Relaxed point defects in YCuSi (P63/mmc)

Each is one defect in a periodic cell, named by the atoms that it adds and removes. Nearby atoms may have rearranged, and its site needn't be the most stable one. Unless it was free, the lattice is the bulk crystal's, which may come from another functional.

One Y vacancy (Cu16Si16Y15), relaxed in r2SCAN:
47
Lattice="-6.1472 -3.5491 -7.6784 2.0491 10.6473 0 4.0981 21.2946 -15.3568" pbc="T T T"
Cu -0.001 23.653 -21.109
Si 0.001 26.013 -21.061
Y -0.001 21.296 -19.196
Cu -2.05 15.378 -17.283
Si -0.001 16.561 -17.261
Cu -0.008 18.924 -17.311
Si 2.046 20.11 -17.312
Si -2.045 13.006 -17.25
Cu 2.073 22.467 -17.227
Y 2.055 17.765 -15.36
Y 0.019 21.29 -15.36
Y 2.054 24.835 -15.357
Si -2.047 15.38 -13.453
Si 0.002 18.93 -13.466
Cu 2.07 20.124 -13.498
Cu 4.095 23.635 -13.486
Si 4.102 26.02 -13.464
Cu -2.056 13.016 -13.43
Cu 0.002 16.563 -13.431
Si 2.038 22.485 -13.383
Y 4.088 21.289 -11.571
Y -4.088 7.104 -11.465
Y -2.043 10.638 -11.518
Y 0 14.196 -11.518
Y 2.043 17.755 -11.518
Si -2.038 5.908 -9.652
Si -4.102 2.373 -9.571
Si -0.002 9.463 -9.569
Cu -0.002 11.83 -9.604
Si 2.047 13.013 -9.583
Cu 2.056 15.377 -9.605
Cu -4.095 4.758 -9.549
Cu -2.07 8.269 -9.537
Y -2.054 3.557 -7.678
Y -0.019 7.103 -7.675
Y -2.055 10.628 -7.675
Y 2.049 10.647 -7.678
Cu -2.073 5.926 -5.808
Si 0.001 11.832 -5.774
Cu 2.05 13.015 -5.753
Si 2.045 15.386 -5.785
Si -2.046 8.283 -5.723
Cu 0.008 9.469 -5.724
Y -2.049 3.549 -3.839
Y 0.001 7.097 -3.839
Si -0.001 2.38 -1.974
Cu 0.001 4.74 -1.927

One Cu vacancy (Cu15Si16Y16), relaxed in r2SCAN:
47
Lattice="-6.1472 -3.5491 -7.6784 2.0491 10.6473 0 4.0981 21.2946 -15.3568" pbc="T T T"
Cu 0.01 23.674 -21.116
Si 0.001 26.036 -21.116
Y -0.031 21.277 -19.231
Y 2.046 24.845 -19.192
Si -2.043 13.014 -17.279
Cu -2.046 15.381 -17.276
Si -0.005 16.56 -17.276
Cu -0.003 18.927 -17.302
Si 2.052 20.117 -17.279
Cu 2.046 22.476 -17.272
Y 2.048 17.759 -15.359
Y -0.004 21.293 -15.364
Y 4.095 21.338 -15.32
Y 2.085 24.819 -15.32
Cu -2.063 13.013 -13.437
Si -2.041 15.375 -13.437
Cu -0.001 16.567 -13.437
Si -0.012 18.926 -13.437
Cu 2.042 20.1 -13.437
Si 2.006 22.453 -13.437
Si 4.103 26.07 -13.437
Y 0.036 14.172 -11.554
Y 4.095 21.338 -11.554
Y -2.053 10.645 -11.511
Y 2.048 17.759 -11.515
Si -4.092 2.366 -9.595
Cu -4.095 4.734 -9.598
Si -2.054 5.912 -9.598
Cu -2.052 8.28 -9.573
Si 0.003 9.469 -9.595
Cu -0.003 11.829 -9.602
Si 2.049 13.013 -9.616
Cu 2.046 15.378 -9.623
Y -2.052 3.551 -7.682
Y 2.06 17.737 -7.681
Y 4.098 21.291 -7.682
Y -4.129 -0.018 -7.643
Cu -2.046 5.912 -5.759
Si -2.009 8.264 -5.759
Cu 0.017 9.467 -5.759
Si 0.004 11.832 -5.759
Cu 2.051 13.014 -5.759
Si 2.041 15.371 -5.759
Y 0.011 7.09 -3.837
Y 2.049 10.644 -3.835
Si 0 2.366 -1.902
Cu -0.003 4.73 -1.894

One Si vacancy (Cu16Si15Y16), relaxed in r2SCAN:
47
Lattice="-6.1472 -3.5491 -7.6784 2.0491 10.6473 0 4.0981 21.2946 -15.3568" pbc="T T T"
Cu -0.002 23.659 -21.125
Si 0.001 26.027 -21.116
Y -2.048 17.708 -19.188
Y 0.036 21.316 -19.207
Si -2.032 12.984 -17.276
Cu -2.055 15.343 -17.276
Si -0.018 16.538 -17.276
Cu 0.026 18.902 -17.276
Si 2.033 20.141 -17.276
Cu 2.067 22.488 -17.276
Y -2.048 17.708 -15.365
Y 2.047 17.745 -15.342
Y 0.036 21.316 -15.345
Y 4.09 21.303 -15.345
Y 2.052 24.833 -15.345
Si -0.014 18.933 -13.491
Cu -2.052 13.011 -13.428
Si -2.048 15.38 -13.437
Cu 0 16.563 -13.437
Cu 2.046 20.11 -13.428
Si 2.058 22.483 -13.379
Cu 4.096 23.659 -13.363
Si 4.095 26.012 -13.383
Y -2.066 10.638 -11.525
Y -0.032 14.216 -11.51
Y 2.047 17.744 -11.532
Si -4.101 2.387 -9.598
Cu -4.133 4.746 -9.598
Si -2.079 5.912 -9.598
Cu -2.042 8.283 -9.598
Si 0.016 9.451 -9.598
Cu -0.043 11.806 -9.598
Cu 2.039 15.415 -9.598
Y -4.115 -0.01 -7.671
Y -2.081 3.569 -7.686
Y -0.002 7.097 -7.664
Cu -2.049 5.915 -5.759
Cu -0.003 9.463 -5.768
Si 0.008 11.835 -5.817
Cu 2.047 13.012 -5.833
Si 2.046 15.365 -5.813
Si -2.064 8.286 -5.704
Y -2.046 3.538 -3.851
Y -0.002 7.097 -3.854
Y 2.041 10.656 -3.851
Si 0.002 2.367 -1.92
Cu 0.005 4.737 -1.92
